Relaxed structures: Fd-3m TiW(110) [bcc (110)] on Fd-3m C(110)

1 cell of TiW(110) on 3 of C(110), with [1-10] along [1-1-2]; the film is strained by −2.8% and −2.8% in the plane and +3.1% along its normal. The learned potential PET-MAD placed the film on the substrate, for up to three pairs of terminations. DFT then relaxed up to 6 Å on each side of the interface, with the rest of the substrate held and the rest of the film rigid, and the same atoms of each slab alone.

The strained slab of Fd-3m TiW(110) [bcc (110)] alone (12 Ti and 12 W atoms), relaxed in r2SCAN+rVV10:
24
Lattice="2.5165 3.5588 0 -5.0329 3.5588 0 0 0 25.6" pbc="T T F"
Ti -2.484 3.467 6.951
Ti -2.542 6.176 6.951
W -0.018 1.722 7.198
W 0.025 4.361 7.198
W -3.761 4.37 9.328
W -1.264 5.273 9.328
Ti -1.257 2.598 9.36
Ti 1.264 3.485 9.36
W 0.01 1.703 11.647
Ti -2.528 3.498 11.609
W -0.002 4.381 11.647
Ti -2.497 6.144 11.609
Ti -1.249 2.594 13.952
Ti 1.258 3.49 13.952
W -3.774 4.378 13.95
W -1.252 5.264 13.952
Ti -2.506 3.484 16.22
Ti -2.518 6.162 16.222
W -0.005 1.714 16.264
W 0.012 4.371 16.262
W -3.775 4.378 18.385
W -1.256 5.264 18.383
Ti -1.27 2.608 18.582
Ti 1.273 3.479 18.585
